Relaxed point defects in CdGaSbTe (R3m)

Each is one defect in a periodic cell, named by the atoms that it adds and removes. Nearby atoms may have rearranged, and its site needn't be the most stable one. Unless it was free, the lattice is the bulk crystal's, which may come from another functional.

One interstitial Na atom (Cd23Ga23NaSb23Te23, charge +1), relaxed in r2SCAN+rVV10:
93
Lattice="0 2.5511 14.8205 13.2561 -2.5511 7.4103 11.0468 11.4801 0" pbc="T T T"
Sb 4.413 0.01 2.778
Sb 6.628 3.82 2.801
Sb 8.837 7.627 2.806
Sb 13.264 7.645 2.794
Sb 11.062 11.492 2.805
Ga 8.832 2.542 3.594
Ga 4.409 2.55 3.603
Ga 6.6 6.364 3.6
Ga 11.063 6.361 3.601
Ga 13.264 10.184 3.591
Te 8.848 2.532 6.249
Te 13.228 10.214 6.246
Te 17.54 10.279 6.208
Te 11.056 -1.306 6.29
Te 13.252 2.539 6.256
Te 4.398 2.567 6.261
Te 6.645 6.376 6.253
Te 11.052 6.375 6.255
Te 15.472 6.371 6.258
Te 8.832 10.205 6.31
Cd 2.204 1.273 7.437
Cd 6.617 1.329 7.436
Cd 11.051 1.271 7.43
Cd 15.482 1.337 7.439
Cd 4.421 5.119 7.412
Cd 8.848 5.085 7.407
Cd 13.261 5.092 7.423
Cd 17.681 5.119 7.436
Cd 11.061 8.911 7.442
Cd 15.407 8.908 7.437
Cd 19.674 9.058 7.378
Na 22.102 7.653 8.21
Sb 2.207 1.268 10.217
Sb 6.623 1.272 10.205
Sb 11.043 1.281 10.199
Sb 15.469 1.281 10.208
Sb 4.437 5.108 10.183
Sb 8.844 5.085 10.179
Sb 13.255 5.099 10.196
Sb 17.662 5.093 10.205
Sb 11.058 8.93 10.217
Sb 15.456 8.929 10.206
Sb 19.859 8.935 10.212
Ga 8.833 0.012 11.01
Ga 13.247 0.02 11.007
Ga 2.217 3.83 10.953
Ga 6.63 3.819 10.998
Ga 11.048 3.821 11.005
Ga 15.449 3.823 11.018
Ga 8.834 7.634 10.951
Ga 13.252 7.635 11.015
Ga 17.645 7.632 11.007
Ga 11.034 11.478 11.021
Ga 15.459 11.472 11.009
Ga 22.081 7.646 11.114
Te 2.346 3.909 13.612
Te 8.846 7.492 13.614
Te 8.833 -0.017 13.665
Te 13.26 -0.012 13.662
Te 6.661 3.804 13.659
Te 11.071 3.8 13.662
Te 15.461 3.835 13.674
Te 13.256 7.659 13.671
Te 17.674 7.652 13.66
Te 11.028 11.49 13.701
Te 15.46 11.462 13.667
Cd 4.474 2.519 14.834
Cd 8.867 2.533 14.837
Cd 13.27 2.536 14.844
Cd 0.227 2.669 14.787
Cd 15.465 6.381 14.839
Cd 19.856 6.363 14.849
Cd 8.841 9.947 14.797
Cd 13.259 10.198 14.845
Cd 17.676 10.192 14.841
Cd 6.594 6.336 14.852
Cd 11.093 6.331 14.851
Cd 22.097 10.231 14.854
Sb 8.845 2.549 17.615
Sb 13.249 2.554 17.623
Sb 11.047 6.37 17.62
Sb 15.468 6.376 17.613
Sb 19.878 6.383 17.626
Sb 17.675 10.193 17.62
Sb 22.094 10.207 17.626
Ga 6.616 1.271 18.366
Ga 11.042 1.266 18.431
Ga 13.257 5.1 18.42
Ga 17.667 5.096 18.419
Ga 15.462 8.916 18.422
Ga 19.886 8.93 18.431
Te 17.699 5.133 21.077
Te 19.916 8.948 21.111

One interstitial Zn atom (Cd23Ga23Sb23Te23Zn, charge +2), relaxed in r2SCAN+rVV10:
93
Lattice="0 2.5511 14.8205 13.2561 -2.5511 7.4103 11.0468 11.4801 0" pbc="T T T"
Cd 0.125 0.06 0.087
Sb 4.418 0.005 2.794
Sb 6.632 3.824 2.793
Sb 8.842 7.649 2.838
Sb 13.253 7.657 2.847
Sb 11.051 11.48 2.837
Ga 4.417 2.55 3.598
Ga 8.836 2.557 3.593
Ga 6.624 6.354 3.614
Ga 11.043 6.354 3.612
Ga 13.264 10.208 3.621
Te 11.061 -1.284 6.234
Te 17.652 10.219 6.243
Te 8.845 2.517 6.252
Te 13.274 2.523 6.255
Te 4.438 2.556 6.252
Te 6.651 6.349 6.266
Te 11.068 6.347 6.263
Te 15.49 6.373 6.259
Te 8.846 10.169 6.277
Te 13.27 10.2 6.27
Cd 2.242 1.27 7.404
Cd 6.625 1.28 7.439
Cd 15.497 1.296 7.438
Cd 4.423 5.1 7.421
Cd 8.858 5.074 7.423
Cd 13.277 5.078 7.425
Cd 11.074 8.898 7.411
Cd 15.466 8.917 7.432
Cd 11.056 1.379 7.499
Cd 17.585 5.041 7.507
Cd 19.791 8.985 7.496
Sb 2.256 1.294 10.174
Sb 6.638 1.273 10.21
Sb 11.053 1.264 10.247
Sb 15.476 1.279 10.206
Sb 4.427 5.102 10.197
Sb 8.842 5.085 10.196
Sb 13.264 5.093 10.197
Sb 17.684 5.1 10.249
Sb 11.056 8.884 10.181
Sb 15.477 8.92 10.199
Sb 19.893 8.922 10.25
Ga 11.129 11.431 10.913
Ga 8.83 -0.006 11.025
Ga 13.269 0.003 11.015
Ga 2.214 3.828 10.997
Ga 6.622 3.819 11.008
Ga 11.046 3.826 11.008
Ga 15.455 3.817 11.016
Ga 8.837 7.626 10.996
Ga 13.272 7.635 10.997
Ga 17.665 7.645 11.022
Ga 22.096 7.643 11.027
Ga 15.477 11.459 10.994
Te 8.809 0.012 13.688
Te 13.291 0.013 13.681
Te 6.627 3.83 13.661
Te 11.057 3.826 13.663
Te 15.483 3.836 13.668
Te 2.256 3.86 13.652
Te 8.847 7.62 13.652
Te 13.242 7.646 13.657
Te 17.671 7.651 13.674
Te 11.087 11.475 13.661
Te 15.446 11.498 13.653
Cd 22.097 10.203 14.697
Cd 4.436 2.553 14.845
Cd 8.841 2.576 14.813
Cd 13.271 2.575 14.81
Cd 6.637 6.362 14.845
Cd 11.052 6.356 14.841
Cd 15.46 6.376 14.833
Cd 19.869 6.351 14.816
Cd 17.646 10.194 14.814
Cd 8.859 10.089 14.909
Cd 13.401 10.108 14.928
Sb 8.808 2.571 17.583
Sb 13.295 2.575 17.58
Sb 19.888 6.333 17.588
Sb 11.05 6.374 17.609
Sb 15.465 6.374 17.606
Sb 17.639 10.222 17.584
Sb 22.099 10.2 17.567
Ga 11.047 1.352 18.308
Ga 19.806 8.879 18.32
Ga 6.615 1.275 18.408
Ga 13.25 5.108 18.416
Ga 17.658 5.091 18.414
Ga 15.46 8.905 18.422
Zn 22.121 10.176 20.297
Te 17.709 5.113 21.073
Te 19.887 8.922 21.065

One interstitial Zn atom (Cd23Ga23Sb23Te23Zn), relaxed in r2SCAN+rVV10:
93
Lattice="0 2.5511 14.8205 13.2561 -2.5511 7.4103 11.0468 11.4801 0" pbc="T T T"
Sb 4.413 0.029 2.774
Sb 6.624 3.823 2.789
Sb 8.843 7.655 2.776
Sb 13.24 7.672 2.789
Sb 11.05 11.492 2.769
Ga 4.405 2.563 3.59
Ga 8.831 2.563 3.589
Ga 6.632 6.373 3.574
Ga 11.04 6.371 3.583
Ga 13.251 10.221 3.574
Te 11.069 -1.261 6.226
Te 4.424 2.551 6.246
Te 8.841 2.554 6.245
Te 6.629 6.368 6.237
Te 11.054 6.382 6.243
Te 15.468 6.382 6.248
Te 8.848 10.216 6.23
Te 13.25 10.215 6.23
Te 13.241 2.537 6.301
Te 17.682 10.224 6.262
Cd 2.214 1.278 7.409
Cd 6.634 1.29 7.422
Cd 11.033 1.269 7.434
Cd 15.467 1.272 7.425
Cd 4.424 5.096 7.421
Cd 8.848 5.102 7.416
Cd 13.255 5.102 7.422
Cd 17.685 5.093 7.396
Cd 11.056 8.931 7.411
Cd 15.459 8.948 7.393
Cd 19.907 8.944 7.376
Sb 19.919 8.944 10.143
Sb 2.216 1.276 10.181
Sb 6.631 1.279 10.193
Sb 11.051 1.266 10.199
Sb 15.46 1.288 10.196
Sb 4.419 5.07 10.194
Sb 8.856 5.092 10.191
Sb 13.26 5.106 10.193
Sb 17.687 5.095 10.168
Sb 11.08 8.936 10.185
Sb 15.455 8.941 10.161
Ga 17.687 7.668 10.869
Ga 8.835 -0.001 10.983
Ga 13.253 -0.002 10.995
Ga 2.193 3.816 10.996
Ga 6.639 3.819 10.992
Ga 11.054 3.813 10.994
Ga 15.468 3.836 10.987
Ga 8.89 7.632 11.027
Ga 13.269 7.65 10.99
Ga 22.1 7.653 10.976
Ga 11.061 11.476 10.991
Ga 15.463 11.48 10.978
Te 17.674 7.671 13.547
Te 8.854 0.005 13.646
Te 6.637 3.829 13.65
Te 15.454 11.487 13.642
Te 13.266 0.006 13.651
Te 2.215 3.831 13.656
Te 11.056 3.832 13.652
Te 15.481 3.829 13.652
Te 8.857 7.646 13.689
Te 13.263 7.671 13.654
Te 11.053 11.485 13.652
Cd 0.005 2.555 14.818
Cd 4.425 2.56 14.821
Cd 8.848 2.56 14.824
Cd 13.263 2.555 14.822
Cd 6.642 6.371 14.835
Cd 11.064 6.375 14.831
Cd 15.455 6.375 14.814
Cd 19.901 6.373 14.777
Cd 8.849 10.206 14.824
Cd 13.256 10.213 14.835
Cd 17.677 10.247 14.779
Cd 22.106 10.211 14.822
Zn 17.669 7.649 16.464
Sb 13.25 2.541 17.594
Sb 8.856 2.574 17.599
Sb 15.415 6.344 17.626
Sb 19.915 6.349 17.596
Sb 11.03 6.385 17.593
Sb 17.674 10.243 17.598
Sb 22.122 10.214 17.597
Ga 6.628 1.336 18.42
Ga 11.05 1.275 18.394
Ga 17.666 5.062 18.407
Ga 15.436 8.935 18.411
Ga 19.906 8.934 18.395
Ga 13.188 5.066 18.462
Te 17.683 5.088 21.063
Te 19.892 8.93 21.057

One interstitial Zn atom (Cd23Ga23Sb23Te23Zn, charge +1, atomic moments summing to 0.5 μB), relaxed in r2SCAN+rVV10:
93
Lattice="0 2.5511 14.8205 13.2561 -2.5511 7.4103 11.0468 11.4801 0" pbc="T T T"
Cd 0.081 0.047 0.075
Sb 4.413 0.003 2.793
Sb 6.623 3.836 2.787
Sb 8.828 7.652 2.831
Sb 13.241 7.658 2.825
Sb 11.047 11.482 2.829
Ga 4.415 2.548 3.592
Ga 8.822 2.569 3.587
Ga 6.608 6.365 3.613
Ga 11.034 6.361 3.601
Ga 13.256 10.205 3.616
Te 8.835 2.543 6.247
Te 13.276 2.543 6.247
Te 4.435 2.559 6.247
Te 17.666 10.215 6.24
Te 11.055 -1.242 6.252
Te 6.632 6.36 6.264
Te 11.057 6.353 6.254
Te 15.471 6.382 6.254
Te 8.844 10.191 6.277
Te 13.266 10.205 6.268
Cd 2.234 1.278 7.402
Cd 6.626 1.278 7.427
Cd 15.479 1.281 7.432
Cd 4.415 5.099 7.43
Cd 8.845 5.093 7.422
Cd 13.268 5.091 7.427
Cd 11.063 8.903 7.405
Cd 15.472 8.926 7.427
Cd 11.051 1.383 7.475
Cd 17.581 5.043 7.483
Cd 19.817 8.974 7.491
Sb 2.248 1.277 10.17
Sb 6.644 1.276 10.198
Sb 11.053 1.273 10.232
Sb 15.471 1.275 10.203
Sb 4.408 5.085 10.202
Sb 8.836 5.096 10.194
Sb 13.263 5.089 10.198
Sb 17.672 5.105 10.233
Sb 11.066 8.875 10.174
Sb 15.469 8.928 10.196
Sb 19.885 8.929 10.248
Ga 11.11 11.424 10.912
Ga 8.833 0.002 11.023
Ga 13.261 0.004 11.017
Ga 2.195 3.815 10.992
Ga 6.619 3.822 11.002
Ga 11.038 3.829 11.004
Ga 15.455 3.815 11.011
Ga 8.832 7.64 10.99
Ga 13.268 7.629 10.997
Ga 22.089 7.647 11.027
Ga 17.657 7.651 11.016
Ga 15.479 11.472 10.989
Te 15.46 11.503 13.647
Te 8.818 0.012 13.685
Te 13.277 0.01 13.678
Te 2.232 3.84 13.655
Te 6.624 3.839 13.657
Te 11.051 3.832 13.661
Te 15.48 3.833 13.664
Te 8.845 7.639 13.652
Te 13.25 7.654 13.66
Te 17.67 7.651 13.671
Te 11.086 11.468 13.662
Cd 4.43 2.559 14.842
Cd 8.832 2.576 14.814
Cd 13.268 2.572 14.811
Cd 6.636 6.375 14.838
Cd 11.05 6.37 14.834
Cd 15.459 6.376 14.833
Cd 19.873 6.359 14.818
Cd 17.649 10.199 14.814
Cd 22.095 10.213 14.764
Cd 8.844 10.123 14.898
Cd 13.36 10.15 14.892
Sb 8.806 2.594 17.581
Sb 13.287 2.595 17.578
Sb 19.864 6.324 17.588
Sb 11.044 6.381 17.605
Sb 15.466 6.39 17.607
Sb 17.628 10.219 17.584
Sb 22.09 10.2 17.609
Ga 11.042 1.357 18.32
Ga 19.803 8.875 18.33
Ga 6.62 1.278 18.398
Ga 13.255 5.122 18.408
Ga 17.648 5.075 18.41
Ga 15.445 8.924 18.416
Zn 22.092 10.197 20.31
Te 17.69 5.097 21.069
Te 19.853 8.912 21.081

One interstitial Fe atom (Cd12FeGa12Sb12Te12, charge +2, atomic moments summing to 3.6 μB), loosely relaxed in r2SCAN+rVV10:
49
Lattice="-8.8374 2.5511 -7.4103 -2.2094 -8.929 -7.4103 -11.0468 1.2756 7.4103" pbc="T T T"
Sb -11.106 -6.352 -11.997
Ga -11.074 -3.797 -11.219
Te -4.376 -7.757 -8.657
Te -6.614 -3.905 -8.606
Te -15.429 -3.813 -8.594
Te -11.03 -3.842 -8.576
Te -8.755 -0.042 -8.502
Cd -17.636 -5.068 -7.43
Cd -13.237 -5.106 -7.424
Cd -8.828 -5.119 -7.398
Cd -4.391 -5.08 -7.372
Cd -15.475 -1.318 -7.36
Cd -21.95 -5.085 -7.322
Cd -10.979 -1.372 -7.308
Sb -13.281 -5.087 -4.668
Sb -17.771 -5.036 -4.669
Sb -8.89 -5.095 -4.638
Sb -4.466 -5.122 -4.626
Sb -11.1 -1.263 -4.571
Sb -19.943 -1.226 -4.62
Sb -15.491 -1.245 -4.61
Sb -6.731 -1.24 -4.622
Sb -13.303 2.56 -4.602
Ga -15.545 -6.275 -3.951
Ga -4.532 -2.545 -3.935
Ga -11.09 -6.358 -3.821
Ga -6.691 -6.362 -3.829
Ga -13.307 -2.555 -3.833
Ga -8.897 -2.563 -3.811
Ga -17.718 -2.493 -3.849
Ga -15.522 1.297 -3.816
Ga -11.094 1.292 -3.804
Ga -6.675 1.312 -3.812
Fe -2.089 -1.358 -2.152
Te -11.016 -6.347 -1.172
Te -13.228 -2.663 -1.185
Te -4.321 -2.557 -1.232
Te -8.767 -2.536 -1.165
Te -15.456 1.294 -1.16
Te -11.011 1.272 -1.161
Te -6.617 1.263 -1.163
Cd -13.212 -0.075 -0.179
Cd -10.951 -3.805 0.028
Cd -8.813 0 0.035
Cd -17.478 -0.152 0.064
Cd -4.445 0.019 0.056
Sb -13.364 0.057 2.635
Sb -8.896 0.026 2.799
Ga -11.079 -1.252 3.625

One interstitial Fe atom (Cd12FeGa12Sb12Te12, charge +4, atomic moments summing to 3.7 μB), relaxed in r2SCAN+rVV10:
49
Lattice="-8.8374 2.5511 -7.4103 -2.2094 -8.929 -7.4103 -11.0468 1.2756 7.4103" pbc="T T T"
Cd -10.978 -6.331 -14.709
Sb -11.085 -6.39 -11.969
Ga -11.039 -3.828 -11.2
Te -4.455 -7.705 -8.595
Te -11.08 -3.857 -8.569
Te -6.706 -3.865 -8.591
Te -15.46 -3.804 -8.568
Te -8.896 0.001 -8.587
Cd -17.66 -5.052 -7.404
Cd -13.276 -5.115 -7.405
Cd -8.886 -5.133 -7.379
Cd -4.482 -4.987 -7.348
Cd -11.068 -1.395 -7.305
Cd -6.548 -1.381 -7.345
Cd -15.57 -1.325 -7.31
Sb -4.444 -5.162 -4.612
Sb -17.725 -5.091 -4.647
Sb -13.236 -5.097 -4.644
Sb -8.868 -5.117 -4.626
Sb -19.905 -1.316 -4.645
Sb -15.47 -1.271 -4.574
Sb -11.072 -1.281 -4.562
Sb -6.7 -1.253 -4.612
Sb -13.274 2.54 -4.559
Ga -15.467 -6.275 -3.884
Ga -4.508 -2.596 -3.909
Ga -11.039 -6.372 -3.782
Ga -6.658 -6.371 -3.785
Ga -13.261 -2.557 -3.781
Ga -8.848 -2.58 -3.79
Ga -17.665 -2.543 -3.814
Ga -15.469 1.277 -3.776
Ga -6.63 1.294 -3.791
Ga -11.054 1.27 -3.743
Fe -2.228 -1.292 -1.983
Te -11.062 -6.38 -1.154
Te -8.826 -2.549 -1.163
Te -4.414 -2.547 -1.203
Te -6.669 1.264 -1.16
Te -13.278 -2.645 -1.141
Te -11.091 1.248 -1.105
Te -15.547 1.314 -1.137
Cd -13.331 -0.049 -0.124
Cd -11.003 -3.834 0.008
Cd -8.851 -0.01 0.011
Cd -4.534 0.038 0.109
Sb -13.28 -0.009 2.763
Sb -8.824 0.02 2.77
Ga -10.955 -1.326 3.53

One interstitial Fe atom (Cd12FeGa12Sb12Te12, atomic moments summing to 2.1 μB), loosely relaxed in r2SCAN+rVV10:
49
Lattice="-8.8374 2.5511 -7.4103 -2.2094 -8.929 -7.4103 -11.0468 1.2756 7.4103" pbc="T T T"
Cd -11.056 -6.35 -14.772
Sb -11.029 -6.394 -12.008
Ga -11.038 -3.844 -11.23
Te -4.417 -7.649 -8.595
Te -11.033 -3.863 -8.563
Te -6.644 -3.845 -8.577
Te -15.454 -3.859 -8.55
Te -8.908 0.008 -8.515
Cd -17.675 -5.093 -7.374
Cd -13.233 -5.109 -7.364
Cd -8.823 -5.141 -7.383
Cd -4.447 -5.121 -7.373
Cd -15.398 -1.334 -7.357
Cd -6.646 -1.328 -7.367
Cd -11.033 -1.39 -7.249
Sb -4.44 -5.168 -4.612
Sb -17.71 -5.069 -4.61
Sb -8.845 -5.133 -4.609
Sb -13.224 -5.044 -4.601
Sb -19.882 -1.313 -4.638
Sb -15.451 -1.287 -4.588
Sb -6.625 -1.308 -4.592
Sb -13.266 2.533 -4.574
Sb -11.023 -1.282 -4.508
Ga -4.394 -2.59 -3.887
Ga -11.06 -6.393 -3.809
Ga -6.643 -6.405 -3.797
Ga -15.466 -6.239 -3.843
Ga -8.814 -2.59 -3.769
Ga -17.682 -2.541 -3.83
Ga -13.238 -2.528 -3.763
Ga -15.502 1.276 -3.842
Ga -11.027 1.286 -3.808
Ga -6.614 1.255 -3.786
Fe -2.224 -2.364 -2.798
Te -11.056 -6.401 -1.157
Te -15.559 1.294 -1.181
Te -11.03 1.278 -1.159
Te -13.253 -2.609 -1.112
Te -8.768 -2.59 -1.117
Te -4.34 -2.532 -1.085
Te -6.623 1.228 -1.129
Cd -13.302 0.003 -0.192
Cd -10.99 -3.855 0.013
Cd -8.847 -0.028 0.032
Cd -4.377 0.033 0.078
Sb -13.25 0.254 2.569
Sb -8.891 -0.022 2.799
Ga -11.098 -1.318 3.526

One interstitial Fe atom (Cd12FeGa12Sb12Te12, charge +1, atomic moments summing to 2.9 μB), relaxed in r2SCAN+rVV10:
49
Lattice="-8.8374 2.5511 -7.4103 -2.2094 -8.929 -7.4103 -11.0468 1.2756 7.4103" pbc="T T T"
Sb -11.048 -6.367 -12.015
Ga -11.051 -3.821 -11.223
Te -4.414 -7.764 -8.624
Te -6.625 -3.887 -8.579
Te -15.455 -3.849 -8.58
Te -11.053 -3.79 -8.57
Te -8.784 -0.012 -8.522
Cd -4.426 -5.198 -7.412
Cd -22.027 -5.076 -7.363
Cd -17.668 -5.074 -7.388
Cd -13.234 -5.089 -7.394
Cd -8.86 -5.08 -7.391
Cd -15.514 -1.367 -7.336
Cd -6.52 -1.411 -7.325
Cd -11.029 -1.294 -7.306
Sb -8.862 -5.086 -4.628
Sb -4.422 -5.116 -4.642
Sb -17.729 -5.014 -4.626
Sb -13.243 -5.038 -4.633
Sb -6.613 -1.268 -4.578
Sb -19.919 -1.246 -4.631
Sb -15.465 -1.24 -4.587
Sb -11.037 -1.238 -4.56
Sb -13.279 2.587 -4.59
Ga -15.493 -6.21 -3.866
Ga -4.371 -2.557 -3.873
Ga -11.066 -6.354 -3.811
Ga -6.65 -6.339 -3.82
Ga -17.7 -2.478 -3.819
Ga -13.247 -2.511 -3.808
Ga -8.828 -2.547 -3.8
Ga -15.506 1.319 -3.832
Ga -11.053 1.32 -3.81
Ga -6.625 1.297 -3.794
Fe -2.195 -2.005 -2.519
Te -11.034 -6.352 -1.163
Te -13.271 -2.635 -1.16
Te -15.541 1.31 -1.175
Te -11.031 1.292 -1.163
Te -8.789 -2.544 -1.148
Te -4.441 -2.534 -1.115
Te -6.651 1.294 -1.145
Cd -13.286 -0.031 -0.246
Cd -10.995 -3.806 0.014
Cd -8.837 -0.002 0.023
Cd -4.46 0.053 0.066
Sb -13.288 0.236 2.545
Sb -8.889 0.026 2.787
Ga -11.097 -1.256 3.546

One interstitial Fe atom (Cd12FeGa12Sb12Te12, charge +3, atomic moments summing to 4.3 μB), relaxed in r2SCAN+rVV10:
49
Lattice="-8.8374 2.5511 -7.4103 -2.2094 -8.929 -7.4103 -11.0468 1.2756 7.4103" pbc="T T T"
Sb -11.084 -6.385 -11.994
Ga -11.049 -3.828 -11.229
Te -4.427 -7.697 -8.623
Te -6.658 -3.862 -8.61
Te -15.42 -3.808 -8.594
Te -11.036 -3.84 -8.589
Te -8.855 0.01 -8.611
Cd -13.235 -5.109 -7.428
Cd -8.846 -5.121 -7.398
Cd -17.629 -5.048 -7.429
Cd -21.994 -5.042 -7.325
Cd -11.034 -1.379 -7.326
Cd -15.538 -1.335 -7.335
Sb -17.725 -5.072 -4.67
Sb -13.23 -5.081 -4.665
Sb -19.906 -1.302 -4.664
Sb -4.444 -5.155 -4.626
Sb -8.869 -5.107 -4.645
Sb -15.459 -1.259 -4.595
Sb -11.063 -1.269 -4.583
Sb -6.704 -1.245 -4.626
Sb -13.272 2.551 -4.578
Ga -15.475 -6.262 -3.925
Ga -4.522 -2.592 -3.937
Ga -11.056 -6.369 -3.819
Ga -6.683 -6.369 -3.822
Ga -8.869 -2.583 -3.823
Ga -17.671 -2.526 -3.845
Ga -13.269 -2.55 -3.817
Ga -15.483 1.28 -3.811
Ga -11.074 1.273 -3.784
Ga -6.639 1.301 -3.823
Fe -2.189 -1.292 -2
Te -11.028 -6.372 -1.179
Te -13.227 -2.633 -1.165
Te -8.778 -2.533 -1.185
Te -4.382 -2.538 -1.223
Te -15.515 1.316 -1.158
Te -6.635 1.278 -1.182
Te -11.053 1.26 -1.135
Cd -13.292 -0.04 -0.149
Cd -10.953 -3.827 -0.014
Cd -15.471 -3.708 0.046
Cd -8.824 0.001 -0.006
Cd -17.558 -0.105 0.053
Cd -4.507 0.047 0.089
Sb -13.286 0.009 2.742
Sb -8.821 0.03 2.755
Ga -10.977 -1.307 3.49
